Relaxed point defects in CuAg2PS4 (P-421m)

Each is one defect in a periodic cell, named by the atoms that it adds and removes. Nearby atoms may have rearranged, and its site needn't be the most stable one. Unless it was free, the lattice is the bulk crystal's, which may come from another functional.

Cu in place of one P atom (Ag16Cu9P7S32, charge -4), loosely relaxed in r2SCAN:
64
Lattice="-11.1413 0 0 0 -11.1413 0 -5.5706 -5.5706 10.3286" pbc="T T T"
Cu -2.78 -8.374 0.003
Cu -8.325 -8.229 0.005
Cu -11.111 -5.561 0.002
Cu -8.328 -2.717 0.009
Cu -5.63 -0.018 0.004
S -1.272 -9.61 1.072
S -6.751 -9.508 1.148
S -9.885 -7.075 1.074
S -9.985 -1.597 1.147
S -4.368 -7.152 1.167
S -6.753 -3.968 1.158
S -1.202 -3.981 1.173
S -4.385 -1.595 1.157
Ag -2.666 -11.207 2.243
Ag -8.286 -5.687 2.239
Cu -11.089 -8.404 2.428
P -5.542 -8.358 2.392
P -11.132 -2.808 2.392
P -5.524 -2.827 2.378
Ag -8.261 -11.228 2.625
Ag -2.615 -5.744 2.66
S -4.34 -9.559 3.545
S -9.93 -4.013 3.541
S -4.302 -4.046 3.506
S -12.276 -12.788 3.629
S -6.673 -12.821 3.631
S -6.707 -7.214 3.626
S -9.773 -9.717 3.659
S -12.288 -7.203 3.894
Ag -8.483 -13.889 5.135
Ag -2.926 -13.81 5.114
Ag -5.59 -11.025 5.135
Ag -5.664 -5.438 5.114
Ag -11.108 -10.99 5.187
Ag -8.507 -8.367 5.181
Ag -2.944 -8.141 5.184
Ag -11.336 -5.411 5.183
S -12.876 -9.943 6.589
S -9.561 -6.627 6.602
S -7.198 -9.951 6.749
S -9.555 -12.307 6.768
S -4.07 -12.322 6.79
S -4.105 -6.627 6.798
S -12.88 -4.258 6.78
S -7.178 -4.288 6.771
Ag -11.096 -8.419 7.7
Ag -11.07 -14.014 7.89
P -13.919 -11.129 7.893
Ag -5.506 -8.452 7.89
P -8.366 -5.574 7.889
P -8.339 -11.157 7.959
P -13.964 -5.532 7.971
Ag -5.516 -14.005 8.186
S -12.667 -12.314 9.048
S -7.178 -6.823 9.045
S -9.559 -15.586 9.145
S -15.045 -9.928 9.145
S -9.561 -9.928 9.131
S -12.69 -6.8 9.063
S -7.181 -12.303 9.242
S -15.042 -15.586 9.346
Cu -11.143 -11.15 10.316
Cu -8.338 -8.342 10.321
Cu -5.69 -5.592 10.321

Cu in place of one P atom (Ag16Cu9P7S32, charge -3, atomic moments summing to 0.9 μB), loosely relaxed in r2SCAN:
64
Lattice="-11.1413 0 0 0 -11.1413 0 -5.5706 -5.5706 10.3286" pbc="T T T"
Cu -8.321 -2.718 0.006
Cu -5.63 -0.025 0
S -1.215 -9.551 1.036
S -9.942 -7.132 1.035
S -6.749 -9.512 1.144
S -9.981 -1.602 1.142
S -4.376 -7.145 1.167
S -6.761 -3.973 1.171
S -1.208 -3.976 1.17
S -4.378 -1.587 1.168
Ag -2.625 -11.154 2.261
Ag -8.334 -5.729 2.258
P -5.545 -8.36 2.384
P -11.132 -2.806 2.384
P -5.523 -2.826 2.384
Cu -11.064 -8.425 2.467
Ag -8.244 -11.251 2.566
Ag -2.605 -5.748 2.618
S -4.334 -9.557 3.539
S -9.932 -4.017 3.535
S -4.305 -4.043 3.506
S -12.265 -12.771 3.623
S -6.665 -12.829 3.642
S -6.721 -7.226 3.623
S -9.739 -9.755 3.689
S -12.301 -7.192 3.912
Ag -8.482 -13.903 5.132
Ag -2.918 -13.805 5.101
Ag -5.575 -11.024 5.133
Ag -5.667 -5.443 5.102
Ag -11.129 -10.982 5.219
Ag -8.517 -8.351 5.21
Ag -2.968 -8.147 5.187
Ag -11.326 -5.39 5.187
S -12.885 -9.929 6.618
S -9.572 -6.62 6.633
S -7.193 -9.947 6.741
S -9.557 -12.311 6.761
S -4.063 -12.321 6.786
S -4.108 -6.628 6.798
S -12.878 -4.256 6.777
S -7.182 -4.298 6.767
Ag -11.092 -8.424 7.734
Ag -11.069 -14.014 7.915
P -13.927 -11.133 7.899
P -8.347 -11.147 7.938
Ag -5.508 -8.452 7.917
P -8.363 -5.567 7.898
P -13.956 -5.539 7.958
Ag -5.517 -14.007 8.152
S -12.672 -12.315 9.062
S -9.557 -9.931 9.13
S -12.69 -6.802 9.061
S -7.176 -6.817 9.06
S -9.544 -15.575 9.168
S -7.19 -12.295 9.207
S -15.054 -9.943 9.167
S -15.04 -15.59 9.324
Cu -8.348 -13.93 10.326
Cu -13.899 -13.8 10.312
Cu -16.696 -11.134 10.323
Cu -11.146 -11.138 10.318
Cu -8.348 -8.339 10.321
Cu -5.688 -5.591 10.304

P in place of one S atom (Ag16Cu8P9S31, charge -1), loosely relaxed in r2SCAN:
64
Lattice="-11.1413 0 0 0 -11.1413 0 -5.5706 -5.5706 10.3286" pbc="T T T"
Cu -8.34 -8.316 0.016
Cu -0.042 -5.57 0.007
Cu -8.372 -2.747 0.004
S -4.411 -1.603 1.148
S -6.737 -9.531 1.157
S -1.194 -9.515 1.176
S -9.969 -7.161 1.173
S -4.385 -7.161 1.162
S -6.777 -3.964 1.16
S -1.2 -3.944 1.166
S -9.993 -1.571 1.15
Ag -2.693 -11.251 2.374
Ag -8.251 -11.237 2.363
P -11.12 -8.374 2.417
P -5.529 -8.38 2.397
Ag -8.254 -5.677 2.416
Ag -2.676 -5.665 2.386
P -11.123 -2.789 2.394
P -5.557 -2.809 2.391
S -9.893 -9.589 3.535
S -4.31 -9.587 3.546
S -9.923 -4 3.533
S -4.357 -4.028 3.538
S -6.716 -12.812 3.644
S -12.267 -12.781 3.658
S -6.687 -7.26 3.652
S -12.254 -7.208 3.66
Ag -2.915 -13.886 5.144
Ag -5.591 -11.055 5.135
Ag -8.481 -13.927 5.191
Ag -11.163 -10.997 5.18
Ag -8.467 -8.252 5.194
Ag -2.868 -8.306 5.182
Ag -5.652 -5.464 5.168
Ag -11.06 -5.43 5.229
P -9.656 -6.762 6.639
S -9.596 -12.289 6.749
S -4.008 -12.274 6.74
S -7.21 -9.962 6.716
S -4.032 -6.706 6.741
S -12.835 -4.337 6.718
S -7.206 -4.326 6.744
S -12.771 -9.897 6.772
P -8.414 -5.629 7.845
P -8.351 -11.154 7.926
P -13.925 -11.133 7.928
Ag -10.997 -8.34 7.888
P -13.946 -5.559 7.925
Ag -11.09 -14.044 7.954
Ag -5.53 -13.991 7.956
Ag -5.573 -8.407 7.965
S -12.724 -12.351 9.119
S -7.149 -12.352 9.139
S -12.759 -6.765 9.132
S -7.15 -6.751 9.132
S -9.498 -15.552 9.195
S -15.094 -15.529 9.208
S -15.104 -9.976 9.191
S -9.509 -10.002 9.207
Cu -5.626 -16.681 10.31
Cu -8.35 -13.901 10.327
Cu -11.184 -11.154 10.325
Cu -8.342 -8.305 10.301
Cu -11.164 -5.576 10.281

P in place of one Ag atom (Ag15Cu8P9S32, charge +2), loosely relaxed in r2SCAN:
64
Lattice="-11.1413 0 0 0 -11.1413 0 -5.5706 -5.5706 10.3286" pbc="T T T"
Cu -2.876 -8.374 0.027
Cu -8.313 -8.358 0.061
Cu -5.606 -5.599 0.123
Cu -11.055 -5.73 0.165
S -1.212 -9.606 1.112
S -1.179 -3.943 1.064
S -9.924 -1.55 1.123
S -4.441 -1.541 1.125
S -6.756 -9.572 1.227
S -6.759 -3.908 1.165
S -9.903 -7.303 1.349
S -4.396 -7.187 1.301
P -11.027 -2.877 2.25
Ag -8.114 -11.361 2.426
Ag -2.821 -11.168 2.352
P -11.218 -8.493 2.425
Ag -2.552 -5.696 2.427
P -5.519 -2.797 2.42
P -5.558 -8.428 2.497
Ag -8.025 -5.676 2.466
S -9.936 -4.13 3.418
S -12.253 -12.78 3.464
S -4.256 -4.004 3.501
S -9.976 -9.876 3.583
S -4.364 -9.643 3.658
S -12.348 -7.444 3.731
S -6.645 -12.872 3.759
S -6.748 -7.36 3.789
P -11.428 -11.162 4.799
Ag -11.309 -5.518 5.047
Ag -2.863 -13.789 5.136
Ag -5.709 -5.362 5.054
Ag -8.666 -2.784 5.108
Ag -5.674 -11.056 5.289
Ag -8.537 -8.614 5.254
Ag -3.016 -8.5 5.421
S -10.036 -12.018 5.989
S -9.535 -6.638 6.582
S -4.052 -6.591 6.66
S -12.777 -4.316 6.666
S -7.243 -4.195 6.675
S -3.918 -12.22 6.779
S -12.725 -9.812 7.021
S -7.093 -9.846 6.967
Ag -11.094 -13.735 7.639
P -8.393 -5.461 7.82
Ag -5.501 -13.911 7.932
P -13.923 -5.52 7.868
P -13.871 -11.11 8.042
Ag -10.875 -8.26 7.993
Ag -5.336 -8.286 8.012
P -8.207 -11.017 8.186
S -9.628 -15.425 9.034
S -7.192 -6.691 9.045
S -12.731 -6.736 9.068
S -15.07 -15.494 9.156
S -12.684 -12.364 9.217
S -7.126 -12.373 9.286
S -15.141 -10.026 9.311
S -9.516 -9.958 9.352
Cu -5.57 -5.577 10.212
Cu -11.175 -16.647 10.254
Cu -13.93 -8.296 10.273
Cu -8.385 -8.177 10.306

P in place of one Cu atom (Ag16Cu7P9S32, charge +2), loosely relaxed in r2SCAN:
64
Lattice="-11.1413 0 0 0 -11.1413 0 -5.5706 -5.5706 10.3286" pbc="T T T"
Cu -8.196 -8.176 0.044
Cu -5.64 -5.53 0.039
Cu -0.031 -5.543 0.012
Cu -2.769 -8.271 0.09
Cu -2.886 -2.889 0.125
S -10.147 -1.505 0.931
S -10.027 -7.245 1.098
S -4.46 -1.583 1.148
S -6.744 -9.513 1.199
S -4.429 -7.135 1.192
S -1.256 -4.038 1.237
S -6.831 -3.928 1.163
S -1.409 -9.515 1.439
Ag -8.334 -11.267 2.227
Ag -8.249 -5.811 2.25
P -11.254 -2.822 2.428
P -5.612 -2.786 2.402
P -11.117 -8.376 2.459
P -5.553 -8.367 2.45
Ag -2.776 -5.758 2.521
Ag -2.907 -11.379 2.598
S -9.761 -3.85 3.33
S -9.898 -9.632 3.523
S -6.777 -12.728 3.592
S -4.348 -9.525 3.64
S -4.37 -3.949 3.552
S -12.219 -12.739 3.701
S -6.735 -7.226 3.681
S -12.142 -7.136 3.727
Ag -10.768 -5.419 5.041
Ag -2.897 -8.104 5.111
Ag -5.561 -5.497 5.116
Ag -8.381 -13.9 5.212
Ag -2.897 -13.842 5.18
Ag -5.635 -11.067 5.162
Ag -8.478 -8.388 5.175
Ag -11.068 -10.93 5.304
S -12.658 -4.451 6.473
S -12.888 -9.877 6.646
S -4.031 -12.269 6.743
S -9.559 -12.33 6.767
S -7.221 -9.93 6.758
S -9.527 -6.751 6.816
S -4.026 -6.651 6.787
S -7.131 -4.384 6.792
P -13.793 -5.517 7.812
Ag -11.158 -14.063 7.853
P -13.927 -11.125 7.896
Ag -11.169 -8.518 7.912
Ag -5.477 -8.472 7.884
P -8.389 -5.497 7.919
Ag -5.473 -13.972 8.005
P -8.355 -11.163 7.95
S -14.773 -15.365 9.065
S -12.651 -12.293 9.057
S -12.636 -6.722 9.064
S -9.486 -15.509 9.226
S -7.142 -12.344 9.163
S -15.078 -9.98 9.215
S -9.558 -9.997 9.186
S -7.235 -6.973 9.24
Cu -13.872 -8.258 10.201
P -5.789 -5.663 10.16
Cu -11.166 -16.641 10.32

P in place of one Cu atom (Ag16Cu7P9S32, charge +1, atomic moments summing to 0.6 μB), loosely relaxed in r2SCAN:
64
Lattice="-11.1413 0 0 0 -11.1413 0 -5.5706 -5.5706 10.3286" pbc="T T T"
Cu -0.035 -5.53 0.032
Cu -2.803 -8.088 0.087
Cu -2.789 -2.872 0.06
P -0.82 -0.598 0.264
S -10.244 -1.694 0.922
S -6.743 -9.487 1.121
S -6.841 -3.913 1.141
S -4.422 -1.588 1.126
S -4.466 -7.053 1.218
S -9.911 -7.048 1.227
S -1.317 -4.123 1.321
S -1.304 -9.145 1.431
Ag -8.415 -11.259 2.122
Ag -2.555 -11.355 2.324
P -5.535 -8.402 2.411
Ag -8.004 -5.827 2.362
P -5.604 -2.761 2.362
P -11.09 -8.177 2.533
P -11.231 -2.926 2.476
Ag -2.703 -5.955 2.666
S -9.742 -3.939 3.401
S -6.792 -12.683 3.519
S -9.882 -9.585 3.474
S -4.243 -9.621 3.452
S -4.398 -3.961 3.503
S -12.162 -12.809 3.766
S -6.669 -7.383 3.787
S -11.964 -7.017 3.996
Ag -2.9 -8.12 4.94
Ag -3.004 -13.799 5.095
Ag -5.53 -11.016 5.078
Ag -5.662 -5.433 5.06
Ag -8.342 -13.858 5.186
Ag -11.014 -10.834 5.303
Ag -8.644 -8.398 5.262
Ag -10.897 -4.981 5.323
S -12.942 -9.911 6.603
S -7.23 -9.959 6.662
S -3.966 -6.584 6.654
S -12.808 -4.195 6.727
S -9.579 -12.341 6.772
S -4.094 -12.292 6.753
S -9.613 -6.641 6.766
S -7.128 -4.341 6.797
Ag -5.24 -8.552 7.575
Ag -11.189 -8.532 7.826
P -13.947 -11.163 7.886
P -8.343 -11.151 7.91
P -8.333 -5.55 7.897
P -13.891 -5.483 7.909
Ag -10.982 -14.108 8.031
Ag -5.427 -14.007 8.103
S -7.171 -7.197 8.857
S -12.643 -6.724 9.043
S -12.729 -12.348 9.072
S -7.124 -12.302 9.128
S -9.564 -9.987 9.146
S -15.091 -9.982 9.18
S -15.035 -15.609 9.278
S -9.306 -15.594 9.344
Cu -13.855 -8.279 10.151
Cu -11.16 -16.646 10.292
Cu -13.965 -13.848 10.314
Cu -11.267 -11.091 10.313
